Relaxed point defects in Al4LiV6MgO16 (R3m)

Each is one defect in a periodic cell, named by the atoms that it adds and removes. Nearby atoms may have rearranged, and its site needn't be the most stable one. Unless it was free, the lattice is the bulk crystal's, which may come from another functional.

One O vacancy (Al12Li3Mg3O47V18, net moment 15 μB), relaxed in r2SCAN:
83
Lattice="-8.6244 5.0126 -0.0345 8.6271 5.0173 0.0187 -0.0284 3.3584 -9.5984" pbc="T T T"
Al -2.896 5.042 -9.03
Al 2.861 5.047 -9.021
Al -0.009 10.053 -9.032
O -1.365 4.204 -8.495
O 1.329 4.209 -8.486
O -2.882 6.794 -8.513
O 2.856 6.793 -8.477
O -4.242 9.206 -8.504
O -1.527 9.196 -8.486
O 1.501 9.198 -8.459
O 4.217 9.211 -8.453
O -0.015 11.81 -8.527
O -5.76 6.732 -8.236
O 5.725 6.73 -8.204
V -0.023 5.14 -7.164
V -7.256 7.546 -7.185
V -4.283 7.538 -7.169
V -1.45 7.514 -7.168
V 1.404 7.512 -7.159
V 4.25 7.539 -7.137
V 7.214 7.546 -7.143
V -2.891 10.043 -7.131
V 2.857 10.054 -7.103
O -4.331 5.803 -6.072
O -1.475 5.813 -6.09
O 1.425 5.814 -6.08
O 4.289 5.801 -6.061
O -5.768 8.333 -6.079
O -0.022 8.332 -6.084
O -1.452 10.815 -6.088
O 1.407 10.821 -6.077
O 5.724 8.333 -6.038
O -0.032 3.372 -5.935
O -2.888 8.343 -5.924
O 2.837 8.345 -5.911
Al -2.898 4.969 -5.45
Al 2.853 4.973 -5.442
Al -0.023 9.992 -5.449
Li -5.779 6.737 -4.834
Li -0.008 6.666 -4.798
Li 5.713 6.712 -4.803
Al -0.035 3.326 -4.155
Al -2.904 8.331 -4.141
Al 2.841 8.331 -4.127
O -2.877 4.987 -3.663
O 2.868 5.008 -3.662
O -0.021 10.018 -3.665
O -1.475 2.482 -3.518
O 1.387 2.483 -3.532
O -5.771 4.975 -3.506
O -0.043 4.979 -3.538
O 5.727 4.979 -3.479
O -4.339 7.492 -3.505
O -1.467 7.505 -3.499
O 1.4 7.503 -3.494
O 4.273 7.502 -3.504
V -4.311 5.843 -2.466
V -1.404 5.829 -2.454
V -7.187 5.883 -2.486
V -2.877 3.366 -2.433
V 2.833 3.4 -2.407
V 1.458 5.79 -2.418
V 4.312 5.861 -2.435
V 7.183 5.862 -2.427
V 0 8.362 -2.447
O 0.009 1.525 -1.205
O -4.146 4.286 -1.21
O -1.55 4.293 -1.182
O 4.182 4.314 -1.168
O -2.857 6.513 -1.23
O 2.907 6.523 -1.179
O -5.733 6.718 -1.239
O 0.031 6.697 -1.215
O 5.764 6.723 -1.199
O -1.275 9.315 -1.227
O 1.294 9.318 -1.221
O 1.572 4.274 -1.12
Mg -2.87 8.363 -0.592
Mg 2.875 8.37 -0.569
Mg -0.005 3.337 -0.405
Al 0.016 0.034 -0.055
Al -2.854 5.046 -0.062
Al 2.898 5.049 -0.031
